Relaxed structures from a DFT study of these cases:
- tricarbonyl(trimethylenemethane)ruthenium adsorbed on a full inhibitor layer of isopropanol (bound by iPrOH → C3H7O* + ½ H2; 3.8 per nm²) on bare Ru(0001)
- the reaction Ru(tmm)(CO)3 → C7H5O3Ru* + H* (by C-H scission; Ru(tmm)(CO)3 = tricarbonyl(trimethylenemethane)ruthenium) at a full inhibitor layer of isopropanol (bound by iPrOH → C3H7O* + ½ H2; 3.8 per nm²) on bare Ru(0001)
- the reaction Ru(tmm)(CO)3 → Ru(tmm)(CO)2* + CO* (Ru(tmm)(CO)3 = tricarbonyl(trimethylenemethane)ruthenium) at a full inhibitor layer of isopropanol (bound by iPrOH → C3H7O* + ½ H2; 3.8 per nm²) on bare Ru(0001)
- the reaction Ru(tmm)(CO)3 → Ru(tmm)(CO)3* (between the inhibitors; Ru(tmm)(CO)3 = tricarbonyl(trimethylenemethane)ruthenium) at a full inhibitor layer of isopropanol (bound by iPrOH → C3H7O* + ½ H2; 3.8 per nm²) on bare Ru(0001)
- tricarbonyl(trimethylenemethane)ruthenium adsorbed on a full inhibitor layer of isopropanol (bound by iPrOH → C3H7O* + ½ H2; 3.8 per nm²), less one molecule per cell, on bare Ru(0001)
- the reaction Ru(tmm)(CO)3 → Ru(tmm)(CO)2* + CO* (Ru(tmm)(CO)3 = tricarbonyl(trimethylenemethane)ruthenium) at a full inhibitor layer of isopropanol (bound by iPrOH → C3H7O* + ½ H2; 3.8 per nm²), less one molecule per cell, on bare Ru(0001)

They can include metastable forms and reference structures, such as a clean host or a free molecule. Learned potentials proposed many of the starting structures, and made any amorphous part.

A slab (C25H48O9Ru101), relaxed in r2SCAN+rVV10 with the first 50 atoms held:
183
Lattice="13.485 0 0 -6.7425 11.6784 0 0 0 30" pbc="T T F"
Ru 0 1.557 6
Ru 2.697 1.557 6
Ru 5.394 1.557 6
Ru 8.091 1.557 6
Ru 10.788 1.557 6
Ru -1.349 3.893 6
Ru 1.348 3.893 6
Ru 4.045 3.893 6
Ru 6.742 3.893 6
Ru 9.439 3.893 6
Ru -2.697 6.229 6
Ru 0 6.229 6
Ru 2.697 6.229 6
Ru 5.394 6.229 6
Ru 8.091 6.229 6
Ru -4.046 8.564 6
Ru -1.349 8.564 6
Ru 1.348 8.564 6
Ru 4.045 8.564 6
Ru 6.742 8.564 6
Ru -5.394 10.9 6
Ru -2.697 10.9 6
Ru 0 10.9 6
Ru 2.697 10.9 6
Ru 5.394 10.9 6
Ru 1.348 0.779 8.126
Ru 4.045 0.779 8.126
Ru 6.742 0.779 8.126
Ru 9.439 0.779 8.126
Ru 12.136 0.779 8.126
Ru 0 3.114 8.126
Ru 2.697 3.114 8.126
Ru 5.394 3.114 8.126
Ru 8.091 3.114 8.126
Ru 10.788 3.114 8.126
Ru -1.349 5.45 8.126
Ru 1.348 5.45 8.126
Ru 4.045 5.45 8.126
Ru 6.742 5.45 8.126
Ru 9.439 5.45 8.126
Ru -2.697 7.786 8.126
Ru 0 7.786 8.126
Ru 2.697 7.786 8.126
Ru 5.394 7.786 8.126
Ru 8.091 7.786 8.126
Ru -4.046 10.121 8.126
Ru -1.349 10.121 8.126
Ru 1.348 10.121 8.126
Ru 4.045 10.121 8.126
Ru 6.742 10.121 8.126
Ru 10.787 1.562 10.212
Ru 1.357 3.9 10.217
Ru -2.693 6.231 10.241
Ru 8.091 6.218 10.241
Ru 4.048 8.55 10.218
Ru -5.387 10.898 10.217
Ru -0.008 10.901 10.217
Ru 0.004 1.563 10.272
Ru 2.698 1.57 10.26
Ru 5.408 1.562 10.257
Ru 8.081 1.555 10.266
Ru -1.356 3.892 10.266
Ru 4.044 3.877 10.262
Ru 6.743 3.899 10.255
Ru 9.445 3.892 10.269
Ru 0.004 6.233 10.254
Ru 2.684 6.237 10.27
Ru 5.41 6.235 10.26
Ru -4.042 8.574 10.25
Ru -1.347 8.567 10.266
Ru 1.356 8.559 10.27
Ru 6.734 8.553 10.282
Ru -2.697 10.884 10.27
Ru 2.693 10.901 10.267
Ru 5.392 10.902 10.264
Ru 1.346 0.729 12.305
Ru 4.043 0.832 12.28
Ru 6.739 0.773 12.334
Ru 9.47 0.796 12.303
Ru 12.096 0.803 12.301
Ru 0.051 3.148 12.307
Ru 2.708 3.106 12.336
Ru 5.409 3.12 12.309
Ru 8.043 3.137 12.291
Ru 10.791 3.11 12.331
Ru 4.094 5.427 12.279
Ru 6.714 5.43 12.309
Ru -1.357 5.453 12.287
Ru 1.349 5.459 12.335
Ru 9.448 5.469 12.319
Ru 0.021 7.728 12.293
Ru 8.111 7.73 12.306
Ru -2.701 7.778 12.314
Ru 2.699 7.788 12.344
Ru 5.393 7.781 12.341
Ru -1.347 10.119 12.315
Ru 1.303 10.149 12.302
Ru 4.047 10.073 12.291
Ru 6.782 10.149 12.295
Ru -4.052 10.151 12.325
O 10.776 1.549 13.835
O 4.069 8.604 13.838
O -0.068 10.892 13.845
O 1.422 3.939 13.857
O -4.004 6.994 13.859
O -5.503 10.93 13.877
H 4.563 0.164 15.036
H 3.604 4.774 15.076
H 2.734 10.411 15.143
H 1.735 1.36 15.237
H -2.582 5.211 15.171
H 1.4 6.237 15.234
C -5.91 11.095 15.246
H 6.527 11.423 15.202
H 5.897 1.29 15.295
C 10.778 1.534 15.27
H -0.601 1.926 15.277
C 1.573 4.093 15.284
H -1.773 6.785 15.258
C -3.915 6.877 15.283
H -0.157 8.732 15.3
C 4.167 8.818 15.258
H -1.805 9.368 15.282
C -0.286 10.887 15.268
H 8.623 1.507 15.4
H 3.462 3.045 15.374
H 9.347 3.122 15.406
H 8.354 5.121 15.365
H -0.134 5.385 15.412
H 7.228 8.974 15.362
H 5.029 9.483 15.393
H -1.602 3.363 15.488
H 7.439 6.623 15.457
H 5.235 6.959 15.462
C 5.49 0.324 15.599
H 10.871 0.479 15.562
C 3.042 4.02 15.635
C -2.613 6.2 15.64
H 2.049 8.842 15.59
H 1.043 3.252 15.741
C 0.912 5.383 15.716
H -3.908 7.899 15.672
C -0.801 9.526 15.69
C 2.907 9.504 15.731
H 0.688 11.08 15.73
C 9.466 2.097 15.771
C 11.982 2.309 15.757
C 8.357 6.13 15.785
C 1.682 0.488 15.893
O 6.139 3.856 15.856
H 3.523 6.873 15.9
C 4.418 7.496 15.949
C 7.67 9.77 15.967
H 2.697 0.122 16.054
H -4.767 9.53 16.151
H 5.258 0.344 16.667
H 3.188 4.202 16.704
H -2.51 6.087 16.723
H 12.087 2.227 16.842
H 0.964 5.498 16.802
H -0.834 9.451 16.78
H 2.978 9.771 16.789
H 1.261 0.789 16.856
H 9.449 2.106 16.863
C 6.319 3.497 16.925
H 8.36 6.068 16.876
H 7.154 9.814 16.929
H 4.674 7.657 16.999
O 7.766 0.207 18.305
H 3.737 2.582 18.317
C 7.322 1.253 18.451
Ru 6.534 2.964 18.754
H 4.436 4.899 18.853
C 8.172 3.902 19.035
C 4.435 2.234 19.069
O 9.153 4.467 19.215
H 4.371 1.184 19.327
C 5.119 4.491 19.588
C 4.918 3.153 20.051
H 5.589 5.207 20.251
C 5.954 2.645 20.897
H 5.92 1.604 21.193
H 6.442 3.321 21.587

A slab (C25H48O9Ru101), relaxed in r2SCAN+rVV10 with the first 50 atoms held:
183
Lattice="13.485 0 0 -6.7425 11.6784 0 0 0 30" pbc="T T F"
Ru 0 1.557 6
Ru 2.697 1.557 6
Ru 5.394 1.557 6
Ru 8.091 1.557 6
Ru 10.788 1.557 6
Ru -1.349 3.893 6
Ru 1.348 3.893 6
Ru 4.045 3.893 6
Ru 6.742 3.893 6
Ru 9.439 3.893 6
Ru -2.697 6.229 6
Ru 0 6.229 6
Ru 2.697 6.229 6
Ru 5.394 6.229 6
Ru 8.091 6.229 6
Ru -4.046 8.564 6
Ru -1.349 8.564 6
Ru 1.348 8.564 6
Ru 4.045 8.564 6
Ru 6.742 8.564 6
Ru -5.394 10.9 6
Ru -2.697 10.9 6
Ru 0 10.9 6
Ru 2.697 10.9 6
Ru 5.394 10.9 6
Ru 1.348 0.779 8.126
Ru 4.045 0.779 8.126
Ru 6.742 0.779 8.126
Ru 9.439 0.779 8.126
Ru 12.136 0.779 8.126
Ru 0 3.114 8.126
Ru 2.697 3.114 8.126
Ru 5.394 3.114 8.126
Ru 8.091 3.114 8.126
Ru 10.788 3.114 8.126
Ru -1.349 5.45 8.126
Ru 1.348 5.45 8.126
Ru 4.045 5.45 8.126
Ru 6.742 5.45 8.126
Ru 9.439 5.45 8.126
Ru -2.697 7.786 8.126
Ru 0 7.786 8.126
Ru 2.697 7.786 8.126
Ru 5.394 7.786 8.126
Ru 8.091 7.786 8.126
Ru -4.046 10.121 8.126
Ru -1.349 10.121 8.126
Ru 1.348 10.121 8.126
Ru 4.045 10.121 8.126
Ru 6.742 10.121 8.126
Ru 10.787 1.562 10.21
Ru 1.357 3.9 10.216
Ru -2.693 6.231 10.241
Ru 8.091 6.218 10.241
Ru -4.042 8.574 10.25
Ru 4.047 8.55 10.217
Ru -5.386 10.897 10.217
Ru -0.009 10.901 10.217
Ru 0.004 1.563 10.271
Ru 2.697 1.57 10.259
Ru 5.408 1.563 10.256
Ru 8.081 1.556 10.265
Ru -1.355 3.892 10.266
Ru 4.044 3.877 10.262
Ru 6.742 3.9 10.255
Ru 9.445 3.892 10.269
Ru 0.004 6.233 10.254
Ru 2.683 6.237 10.271
Ru 5.41 6.236 10.261
Ru -1.347 8.567 10.266
Ru 1.356 8.56 10.269
Ru 6.734 8.552 10.282
Ru -2.697 10.884 10.27
Ru 2.692 10.902 10.267
Ru 5.393 10.902 10.263
Ru 1.346 0.729 12.306
Ru 4.042 0.833 12.28
Ru 6.74 0.774 12.332
Ru 9.47 0.796 12.303
Ru 12.097 0.802 12.3
Ru 0.053 3.149 12.308
Ru 2.71 3.104 12.336
Ru 5.408 3.121 12.309
Ru 8.042 3.137 12.29
Ru 10.792 3.111 12.332
Ru 4.094 5.428 12.28
Ru 6.714 5.429 12.309
Ru -1.357 5.453 12.287
Ru 1.348 5.463 12.338
Ru 9.449 5.468 12.32
Ru 0.022 7.727 12.295
Ru 8.112 7.73 12.306
Ru -2.702 7.779 12.313
Ru 2.698 7.788 12.345
Ru 5.392 7.782 12.342
Ru -1.348 10.119 12.317
Ru 4.047 10.075 12.29
Ru 6.782 10.149 12.294
Ru -4.052 10.151 12.326
Ru 1.301 10.151 12.301
O 10.779 1.547 13.833
O 4.06 8.61 13.838
O 1.426 3.938 13.854
O -3.999 6.995 13.858
O -5.503 10.925 13.878
O -0.078 10.908 13.851
H 4.586 0.3 15.02
H 3.6 4.781 15.095
H 2.665 10.393 15.123
H -2.587 5.225 15.21
H -1.762 6.793 15.245
C -5.914 11.093 15.245
H 6.541 11.472 15.195
H 1.82 1.316 15.273
H 5.973 1.363 15.262
C 10.783 1.521 15.268
H -0.597 1.921 15.278
C 1.576 4.074 15.284
H 1.391 6.216 15.261
C -3.903 6.907 15.283
C 4.129 8.832 15.258
H 7.138 8.986 15.327
H -1.874 9.471 15.282
C -0.306 10.938 15.272
H 8.628 1.493 15.391
H 3.476 3.043 15.352
H 9.352 3.108 15.423
H 8.368 5.154 15.436
H -0.139 5.354 15.43
H 7.451 6.658 15.447
H -0.248 8.783 15.365
H 4.969 9.522 15.405
H -1.604 3.352 15.499
H 5.252 7.009 15.488
H 2.004 8.806 15.541
C 5.52 0.422 15.581
H 10.878 0.463 15.55
C 3.045 4.007 15.635
C -2.605 6.228 15.65
H -3.883 7.938 15.648
H 1.052 3.222 15.729
C 0.908 5.354 15.732
C 2.844 9.486 15.709
C -0.876 9.607 15.714
H 0.673 11.099 15.738
C 9.47 2.078 15.772
C 11.984 2.297 15.761
C 8.365 6.182 15.808
C 1.726 0.434 15.911
O 6.124 3.899 15.886
H 3.533 6.868 15.885
C 4.406 7.519 15.956
C 7.591 9.758 15.955
H 2.722 0.015 16.064
H -4.866 9.471 16.176
H 5.287 0.471 16.648
H 3.187 4.165 16.708
H -2.497 6.145 16.735
H 12.089 2.207 16.845
H 0.961 5.455 16.82
H -0.943 9.564 16.805
H 2.886 9.746 16.77
H 1.32 0.734 16.881
H 9.451 2.07 16.864
H 8.357 6.171 16.901
H 7.042 9.815 16.899
C 6.359 3.561 16.95
H 4.631 7.688 17.012
O 7.701 0.234 18.348
C 7.333 1.31 18.487
H 3.83 2.835 18.55
Ru 6.667 3.075 18.78
C 8.371 3.93 18.92
H 4.686 5.122 18.938
O 9.387 4.447 19.022
C 4.562 2.475 19.262
H 4.461 1.439 19.563
C 5.397 4.707 19.642
C 5.158 3.401 20.174
H 5.947 5.422 20.242
C 6.224 2.866 20.966
H 6.155 1.84 21.306
H 6.794 3.539 21.594

A slab (C25H48O9Ru101), relaxed in r2SCAN+rVV10 with the first 50 atoms held:
183
Lattice="13.485 0 0 -6.7425 11.6784 0 0 0 30" pbc="T T F"
Ru 0 1.557 6
Ru 2.697 1.557 6
Ru 5.394 1.557 6
Ru 8.091 1.557 6
Ru 10.788 1.557 6
Ru -1.349 3.893 6
Ru 1.348 3.893 6
Ru 4.045 3.893 6
Ru 6.742 3.893 6
Ru 9.439 3.893 6
Ru -2.697 6.229 6
Ru 0 6.229 6
Ru 2.697 6.229 6
Ru 5.394 6.229 6
Ru 8.091 6.229 6
Ru -4.046 8.564 6
Ru -1.349 8.564 6
Ru 1.348 8.564 6
Ru 4.045 8.564 6
Ru 6.742 8.564 6
Ru -5.394 10.9 6
Ru -2.697 10.9 6
Ru 0 10.9 6
Ru 2.697 10.9 6
Ru 5.394 10.9 6
Ru 1.348 0.779 8.126
Ru 4.045 0.779 8.126
Ru 6.742 0.779 8.126
Ru 9.439 0.779 8.126
Ru 12.136 0.779 8.126
Ru 0 3.114 8.126
Ru 2.697 3.114 8.126
Ru 5.394 3.114 8.126
Ru 8.091 3.114 8.126
Ru 10.788 3.114 8.126
Ru -1.349 5.45 8.126
Ru 1.348 5.45 8.126
Ru 4.045 5.45 8.126
Ru 6.742 5.45 8.126
Ru 9.439 5.45 8.126
Ru -2.697 7.786 8.126
Ru 0 7.786 8.126
Ru 2.697 7.786 8.126
Ru 5.394 7.786 8.126
Ru 8.091 7.786 8.126
Ru -4.046 10.121 8.126
Ru -1.349 10.121 8.126
Ru 1.348 10.121 8.126
Ru 4.045 10.121 8.126
Ru 6.742 10.121 8.126
Ru 0.015 1.55 10.244
Ru 10.787 1.553 10.222
Ru -1.347 3.896 10.235
Ru 1.345 3.902 10.239
Ru 6.74 3.888 10.215
Ru -2.703 6.233 10.242
Ru 4.055 8.557 10.232
Ru -5.393 10.895 10.213
Ru -0.01 10.921 10.229
Ru 2.69 1.566 10.263
Ru 5.419 1.568 10.275
Ru 8.067 1.562 10.271
Ru 4.044 3.891 10.251
Ru 9.43 3.914 10.266
Ru 0.009 6.235 10.26
Ru 2.686 6.246 10.273
Ru 5.428 6.227 10.281
Ru 8.087 6.203 10.252
Ru 6.735 8.544 10.28
Ru -4.036 8.571 10.256
Ru -1.357 8.571 10.252
Ru 1.359 8.564 10.254
Ru -2.694 10.887 10.267
Ru 2.703 10.898 10.256
Ru 5.386 10.894 10.259
Ru 1.35 0.727 12.294
Ru 4.003 0.781 12.299
Ru 9.477 0.755 12.294
Ru 12.127 0.837 12.272
Ru -0.027 3.075 12.272
Ru 5.341 3.134 12.346
Ru 8.146 3.146 12.348
Ru 10.811 3.092 12.265
Ru 2.635 3.163 12.306
Ru -1.336 5.45 12.279
Ru 1.371 5.429 12.325
Ru 4.061 5.445 12.286
Ru 9.484 5.492 12.336
Ru -2.727 7.765 12.31
Ru 0.026 7.772 12.274
Ru 2.698 7.83 12.306
Ru 5.365 7.831 12.34
Ru 8.082 7.765 12.275
Ru -4.067 10.122 12.301
Ru -1.339 10.099 12.302
Ru 1.307 10.129 12.268
Ru 4.047 10.073 12.301
Ru 6.789 10.149 12.29
Ru 6.733 0.786 12.572
Ru 6.763 5.403 12.581
C 5.193 1.803 13.909
C 8.279 1.8 13.902
O 12.09 2.266 13.871
O 0.01 10.526 13.9
O -5.379 10.83 13.877
O 1.776 4.205 14.015
O -3.52 6.819 14.014
O 4.094 8.73 13.964
H -0.866 6.004 14.117
H 4.382 4.845 14.199
O 9.208 1.126 14.399
O 4.24 1.175 14.424
C 6.856 5.794 14.373
H 3.311 6.354 14.407
H -2.043 4.626 14.503
H -0.244 7.938 14.53
Ru 6.741 2.834 14.651
C 3.676 5.418 14.848
C -1.611 5.571 14.843
H 7.064 8.603 14.827
H 1.439 8.441 14.865
H 2.853 10.771 14.891
H 0.799 1.447 14.984
H -2.14 9.432 15.021
H 5.308 9.862 15.126
H 11.878 0.735 15.205
C 12.175 1.79 15.236
C 2.503 4.539 15.193
C -2.709 6.559 15.162
C 0.406 8.528 15.204
H -4.697 8.628 15.206
C -0.079 9.956 15.215
C 4.386 9.293 15.274
C -5.622 10.555 15.277
O 6.907 6.186 15.474
H -2.267 7.514 15.462
C 7.82 9.061 15.469
H 6.881 10.996 15.483
H 10.33 2.809 15.582
H 2.852 3.587 15.611
H -1.882 11.058 15.599
C 0.121 1.944 15.678
H 0.373 3.002 15.671
H -0.983 5.354 15.707
H 4.286 5.697 15.701
H 1.207 6.149 15.74
C -1.51 10.042 15.679
C 3.292 10.237 15.73
H 2.48 0.484 15.831
H 9.472 5.087 15.946
H 0.572 10.554 15.858
H 5.378 7.523 16.05
C 11.221 2.542 16.142
C 1.629 5.259 16.206
H 0.315 8.087 16.201
C -4.586 11.187 16.186
H 5.929 0.717 16.272
H 7.768 0.879 16.333
C 6.798 1.356 16.266
C 9.917 6.021 16.281
C 4.602 8.228 16.324
H 2.513 9.693 16.264
H -3.718 10.541 16.265
H 4.525 2.698 16.444
C 5.423 3.302 16.447
H 3.705 10.98 16.418
H -1.81 3.446 16.549
H 9.117 6.712 16.54
H 3.667 7.696 16.513
H 7.59 8.805 16.506
C 7.813 3.484 16.563
H 5.322 4.36 16.648
H 0.82 4.634 16.582
H 0.27 1.544 16.684
C 6.661 2.687 16.744
H 8.781 3.024 16.691
H 7.732 4.547 16.729
H -1.611 9.692 16.71
H 10.921 1.905 16.979
H 2.236 5.57 17.061
H -2.962 5.823 17.169
H -5.012 11.298 17.186
H 4.897 8.719 17.256

A slab (C18H42O6Ru100), relaxed in r2SCAN+rVV10 with the first 50 atoms held:
166
Lattice="13.485 0 0 -6.7425 11.6784 0 0 0 25" pbc="T T F"
Ru 0 1.557 6
Ru 2.697 1.557 6
Ru 5.394 1.557 6
Ru 8.091 1.557 6
Ru 10.788 1.557 6
Ru -1.349 3.893 6
Ru 1.348 3.893 6
Ru 4.045 3.893 6
Ru 6.742 3.893 6
Ru 9.439 3.893 6
Ru -2.697 6.229 6
Ru 0 6.229 6
Ru 2.697 6.229 6
Ru 5.394 6.229 6
Ru 8.091 6.229 6
Ru -4.046 8.564 6
Ru -1.349 8.564 6
Ru 1.348 8.564 6
Ru 4.045 8.564 6
Ru 6.742 8.564 6
Ru -5.394 10.9 6
Ru -2.697 10.9 6
Ru 0 10.9 6
Ru 2.697 10.9 6
Ru 5.394 10.9 6
Ru 1.348 0.779 8.126
Ru 4.045 0.779 8.126
Ru 6.742 0.779 8.126
Ru 9.439 0.779 8.126
Ru 12.136 0.779 8.126
Ru 0 3.114 8.126
Ru 2.697 3.114 8.126
Ru 5.394 3.114 8.126
Ru 8.091 3.114 8.126
Ru 10.788 3.114 8.126
Ru -1.349 5.45 8.126
Ru 1.348 5.45 8.126
Ru 4.045 5.45 8.126
Ru 6.742 5.45 8.126
Ru 9.439 5.45 8.126
Ru -2.697 7.786 8.126
Ru 0 7.786 8.126
Ru 2.697 7.786 8.126
Ru 5.394 7.786 8.126
Ru 8.091 7.786 8.126
Ru -4.046 10.121 8.126
Ru -1.349 10.121 8.126
Ru 1.348 10.121 8.126
Ru 4.045 10.121 8.126
Ru 6.742 10.121 8.126
Ru 5.397 1.556 10.246
Ru 10.787 1.563 10.245
Ru 1.36 3.903 10.229
Ru -2.694 6.228 10.242
Ru 8.088 6.212 10.238
Ru 4.045 8.561 10.226
Ru -5.391 10.894 10.214
Ru -0.005 10.906 10.236
Ru 0.001 1.56 10.255
Ru 2.708 1.571 10.259
Ru 8.085 1.557 10.254
Ru -1.359 3.89 10.267
Ru 4.053 3.881 10.255
Ru 6.746 3.895 10.256
Ru 9.446 3.887 10.263
Ru 0.004 6.237 10.283
Ru 2.681 6.242 10.273
Ru 5.412 6.232 10.257
Ru -4.035 8.577 10.253
Ru -1.349 8.561 10.256
Ru 1.358 8.556 10.257
Ru 6.74 8.553 10.286
Ru -2.7 10.894 10.267
Ru 2.701 10.907 10.265
Ru 5.391 10.9 10.27
Ru 1.356 0.74 12.286
Ru 4.084 0.816 12.288
Ru 6.726 0.821 12.299
Ru 9.399 0.761 12.295
Ru 12.094 0.842 12.317
Ru 0.06 3.135 12.29
Ru 2.725 3.115 12.318
Ru 5.418 3.109 12.313
Ru 8.069 3.121 12.29
Ru 4.094 5.436 12.28
Ru 6.709 5.43 12.305
Ru -1.357 5.462 12.299
Ru 1.361 5.45 12.327
Ru 9.433 5.467 12.302
Ru -2.736 7.75 12.316
Ru 8.109 7.728 12.305
Ru 0.007 7.792 12.334
Ru 2.736 7.786 12.331
Ru 5.386 7.797 12.329
Ru -1.324 10.109 12.31
Ru 1.283 10.142 12.304
Ru 4.045 10.095 12.311
Ru 6.778 10.148 12.296
Ru -4.058 10.154 12.316
Ru 10.795 3.065 12.352
O -5.445 10.923 13.833
O 1.524 3.94 13.853
O -3.956 6.893 13.898
O 4.185 8.648 13.885
O 0.002 9.449 13.878
O 11.664 1.957 14.055
H 9.128 0.886 14.548
H -1.67 6.096 14.779
H 3.89 4.532 14.939
H 10.776 4.665 14.964
H 2.84 5.964 15.019
H 11.41 0.255 15.15
H 5.449 9.681 15.089
H -1.143 11.52 15.134
H 1.853 1.333 15.239
C 11.155 1.32 15.231
H 9.349 2.502 15.246
H 5.825 7.178 15.208
C 4.633 8.958 15.221
C 9.652 1.455 15.34
C 1.791 4.115 15.257
H 8.314 4.978 15.296
C -3.711 6.552 15.27
C 0.031 9.719 15.294
C -5.529 10.984 15.266
C 3.021 4.97 15.445
C -2.493 5.662 15.363
H 7.682 8.853 15.365
H -2.08 10.047 15.419
H 3.065 10.407 15.399
H 3.165 0.182 15.493
H 0.396 5.71 15.458
H 0.953 10.275 15.486
H 6.914 11.238 15.503
H 0.87 7.777 15.642
H -4.136 9.405 15.551
C 2.127 0.407 15.746
H 1.974 3.117 15.666
H -0.311 4.103 15.65
C -1.157 10.572 15.677
H 7.682 6.55 15.802
H -3.508 7.494 15.793
C -5.172 9.624 15.813
C 0.557 4.717 15.879
C 8.545 5.889 15.857
C 5.164 7.713 15.894
H -0.883 7.867 15.866
C 0.059 8.397 16.026
C 3.498 9.597 15.986
H 4.351 7.047 16.177
H 2.722 8.858 16.192
H 9.289 1.06 16.294
H -0.543 1.851 16.321
H -2.156 5.568 16.399
C 11.859 1.887 16.453
H 3.256 5.074 16.508
H 11.563 2.924 16.624
H 2.042 0.544 16.827
H 5.724 7.979 16.794
H -1.151 10.778 16.751
H 8.718 5.627 16.904
H -5.278 9.591 16.901
H 3.853 10.001 16.938
H 0.664 4.804 16.964
H 0.202 8.545 17.099
H 11.596 1.305 17.34

A slab (C25H48O9Ru101), relaxed in r2SCAN+rVV10 with the first 50 atoms held:
183
Lattice="13.485 0 0 -6.7425 11.6784 0 0 0 30" pbc="T T F"
Ru 0 1.557 6
Ru 2.697 1.557 6
Ru 5.394 1.557 6
Ru 8.091 1.557 6
Ru 10.788 1.557 6
Ru -1.349 3.893 6
Ru 1.348 3.893 6
Ru 4.045 3.893 6
Ru 6.742 3.893 6
Ru 9.439 3.893 6
Ru -2.697 6.229 6
Ru 0 6.229 6
Ru 2.697 6.229 6
Ru 5.394 6.229 6
Ru 8.091 6.229 6
Ru -4.046 8.564 6
Ru -1.349 8.564 6
Ru 1.348 8.564 6
Ru 4.045 8.564 6
Ru 6.742 8.564 6
Ru -5.394 10.9 6
Ru -2.697 10.9 6
Ru 0 10.9 6
Ru 2.697 10.9 6
Ru 5.394 10.9 6
Ru 1.348 0.779 8.126
Ru 4.045 0.779 8.126
Ru 6.742 0.779 8.126
Ru 9.439 0.779 8.126
Ru 12.136 0.779 8.126
Ru 0 3.114 8.126
Ru 2.697 3.114 8.126
Ru 5.394 3.114 8.126
Ru 8.091 3.114 8.126
Ru 10.788 3.114 8.126
Ru -1.349 5.45 8.126
Ru 1.348 5.45 8.126
Ru 4.045 5.45 8.126
Ru 6.742 5.45 8.126
Ru 9.439 5.45 8.126
Ru -2.697 7.786 8.126
Ru 0 7.786 8.126
Ru 2.697 7.786 8.126
Ru 5.394 7.786 8.126
Ru 8.091 7.786 8.126
Ru -4.046 10.121 8.126
Ru -1.349 10.121 8.126
Ru 1.348 10.121 8.126
Ru 4.045 10.121 8.126
Ru 6.742 10.121 8.126
Ru 0.015 1.55 10.243
Ru 10.787 1.553 10.222
Ru -1.347 3.896 10.235
Ru 1.345 3.902 10.239
Ru 6.74 3.888 10.215
Ru -2.703 6.233 10.242
Ru 4.055 8.557 10.231
Ru -5.392 10.896 10.212
Ru -0.01 10.921 10.229
Ru 2.69 1.566 10.264
Ru 5.419 1.567 10.275
Ru 8.067 1.561 10.27
Ru 4.044 3.89 10.251
Ru 9.43 3.913 10.266
Ru 0.009 6.235 10.259
Ru 2.686 6.246 10.273
Ru 5.428 6.227 10.281
Ru 8.087 6.203 10.252
Ru 6.735 8.544 10.279
Ru -4.035 8.571 10.256
Ru -1.358 8.571 10.252
Ru 1.359 8.564 10.254
Ru -2.694 10.888 10.267
Ru 2.703 10.898 10.256
Ru 5.386 10.894 10.258
Ru 1.351 0.727 12.294
Ru 4.003 0.782 12.3
Ru 9.479 0.756 12.294
Ru 12.127 0.837 12.272
Ru -0.027 3.075 12.271
Ru 5.34 3.133 12.345
Ru 8.144 3.144 12.347
Ru 10.811 3.092 12.265
Ru 2.635 3.164 12.307
Ru 1.371 5.43 12.325
Ru 4.062 5.446 12.286
Ru -1.335 5.45 12.279
Ru 9.485 5.492 12.337
Ru -2.728 7.764 12.31
Ru 0.026 7.772 12.274
Ru 2.696 7.83 12.305
Ru 5.364 7.832 12.34
Ru 8.081 7.766 12.275
Ru -4.066 10.122 12.301
Ru -1.34 10.099 12.303
Ru 1.308 10.129 12.268
Ru 4.047 10.072 12.3
Ru 6.789 10.15 12.289
Ru 6.733 0.789 12.579
Ru 6.763 5.403 12.582
C 5.185 1.812 13.914
C 8.274 1.799 13.9
O 12.091 2.267 13.87
O 0.012 10.534 13.896
O -5.378 10.828 13.876
O 1.776 4.209 14.015
O -3.517 6.817 14.017
O 4.097 8.731 13.964
H -0.857 6.009 14.11
H 4.384 4.862 14.199
O 9.202 1.125 14.4
O 4.232 1.183 14.427
C 6.869 5.796 14.372
H 3.302 6.364 14.407
H -2.034 4.631 14.502
H -0.235 7.95 14.538
Ru 6.737 2.84 14.65
C 3.673 5.431 14.847
C -1.6 5.577 14.838
H 7.059 8.599 14.817
H 1.446 8.454 14.871
H 2.868 10.782 14.894
H 0.794 1.432 14.982
H -2.132 9.441 15.03
H 5.317 9.869 15.113
H 11.869 0.739 15.206
C 12.174 1.792 15.235
C 2.505 4.543 15.192
C -2.696 6.567 15.159
C 0.414 8.542 15.21
H -4.7 8.619 15.19
C -0.072 9.971 15.215
C 4.397 9.298 15.27
C -5.622 10.548 15.275
H -2.25 7.524 15.447
O 6.928 6.191 15.472
C 7.818 9.053 15.459
H 6.882 10.989 15.483
H 10.339 2.83 15.577
H 2.86 3.591 15.605
H -1.877 11.071 15.595
C 0.121 1.935 15.677
H 0.382 2.99 15.669
H -0.969 5.36 15.7
H 4.281 5.711 15.701
C -1.502 10.057 15.681
C 3.305 10.242 15.73
H 2.472 0.476 15.847
H 1.213 6.152 15.759
H 0.58 10.573 15.852
H 9.506 5.097 15.986
H 5.392 7.526 16.037
C 11.225 2.553 16.14
C 1.632 5.254 16.213
H 0.322 8.106 16.209
C -4.586 11.172 16.187
H 5.914 0.738 16.289
H 7.755 0.885 16.341
C 6.788 1.369 16.275
C 9.944 6.041 16.296
C 4.625 8.237 16.321
H 2.524 9.697 16.26
H -3.714 10.53 16.253
C 5.433 3.331 16.448
H 3.72 10.981 16.421
H 4.529 2.736 16.454
H -1.797 3.452 16.547
H 9.142 6.73 16.55
H 3.691 7.711 16.53
H 7.591 8.791 16.496
C 7.826 3.489 16.555
H 5.344 4.39 16.646
H 0.822 4.627 16.581
H 0.268 1.533 16.682
C 6.667 2.705 16.743
H 8.788 3.017 16.679
H 7.756 4.553 16.716
H -1.601 9.714 16.715
H 10.917 1.921 16.976
H 2.24 5.551 17.071
H -2.923 5.868 17.181
H 4.941 8.732 17.245
H -5.01 11.264 17.191
